Relaxed point defects in Ti3GaC2 (P63/mmc)

Each is one defect in a periodic cell, named by the atoms that it adds and removes. Nearby atoms may have rearranged, and its site needn't be the most stable one. Unless it was free, the lattice is the bulk crystal's, which may come from another functional.

One Ga vacancy (C36Ga17Ti54), relaxed in r2SCAN:
107
Lattice="-9.2351 0 0 4.6176 -7.9978 0 0 0 18.2496" pbc="T T T"
Ti -1.539 -7.993 0.007
Ti 1.539 -7.993 0.007
Ti -3.074 -5.334 0.007
Ti 0 -5.332 0.009
Ti 3.074 -5.334 0.007
Ti -1.535 -2.669 0.007
Ti 1.535 -2.669 0.007
Ti 0 0 0.028
C -3.083 -7.112 1.332
C 0 -7.107 1.299
C 3.083 -7.112 1.332
C -4.618 -4.45 1.295
C -1.537 -4.444 1.299
C 1.537 -4.444 1.299
C -6.162 -1.774 1.295
C -3.073 -1.774 1.295
C 0 -1.772 1.332
Ti -4.618 -6.18 2.376
Ti -1.537 -6.219 2.38
Ti 1.537 -6.219 2.38
Ti -6.159 -3.556 2.358
Ti -3.076 -3.556 2.358
Ti 0 -3.558 2.38
Ti -7.661 -0.909 2.376
Ti -4.618 -0.886 2.358
Ti -1.574 -0.909 2.376
Ga -6.167 -5.275 4.562
Ga -3.068 -5.275 4.562
Ga 0 -5.332 4.562
Ga -7.652 -2.704 4.562
Ga -4.618 -2.666 4.562
Ga -1.583 -2.704 4.562
Ga -6.102 -0.019 4.562
Ga -3.133 -0.019 4.562
Ti -4.618 -6.18 6.749
Ti -1.537 -6.219 6.745
Ti 1.537 -6.219 6.745
Ti 0 -3.558 6.745
Ti -7.661 -0.909 6.749
Ti -1.574 -0.909 6.749
Ti -6.159 -3.556 6.766
Ti -3.076 -3.556 6.766
Ti -4.618 -0.886 6.766
C -3.083 -7.112 7.793
C 0 -7.107 7.826
C 3.083 -7.112 7.793
C -4.618 -4.45 7.83
C -1.537 -4.444 7.826
C 1.537 -4.444 7.826
C -6.162 -1.774 7.83
C -3.073 -1.774 7.83
C 0 -1.772 7.793
Ti -1.539 -7.993 9.118
Ti 1.539 -7.993 9.118
Ti -3.074 -5.334 9.118
Ti 0 -5.332 9.115
Ti 3.074 -5.334 9.118
Ti -4.618 -2.666 9.128
Ti -1.535 -2.669 9.118
Ti 1.535 -2.669 9.118
Ti 0 0 9.097
C -4.618 -6.222 10.405
C -1.54 -6.221 10.412
C 1.54 -6.221 10.412
C -6.158 -3.555 10.411
C -3.077 -3.555 10.411
C 0 -3.554 10.412
C -7.698 -0.888 10.405
C -4.618 -0.888 10.411
C -1.538 -0.888 10.405
Ti -3.081 -7.111 11.477
Ti 0 -7.109 11.483
Ti 3.081 -7.111 11.477
Ti -4.618 -4.445 11.481
Ti -1.539 -4.443 11.483
Ti 1.539 -4.443 11.483
Ti -6.158 -1.777 11.481
Ti -3.077 -1.777 11.481
Ti 0 -1.775 11.477
Ga -6.153 -5.334 13.687
Ga -3.082 -5.334 13.687
Ga 0 -5.332 13.687
Ga -7.696 -2.662 13.687
Ga -4.618 -2.666 13.687
Ga -1.539 -2.662 13.687
Ga -6.16 -0.002 13.687
Ga -3.075 -0.002 13.687
Ga 0 0 13.687
Ti -3.081 -7.111 15.898
Ti 0 -7.109 15.891
Ti 3.081 -7.111 15.898
Ti -4.618 -4.445 15.893
Ti -1.539 -4.443 15.891
Ti 1.539 -4.443 15.891
Ti -6.158 -1.777 15.893
Ti -3.077 -1.777 15.893
Ti 0 -1.775 15.898
C -4.618 -6.222 16.97
C -1.54 -6.221 16.963
C 1.54 -6.221 16.963
C -6.158 -3.555 16.963
C -3.077 -3.555 16.963
C 0 -3.554 16.963
C -7.698 -0.888 16.97
C -4.618 -0.888 16.963
C -1.538 -0.888 16.97
Ti -4.618 -2.666 18.247
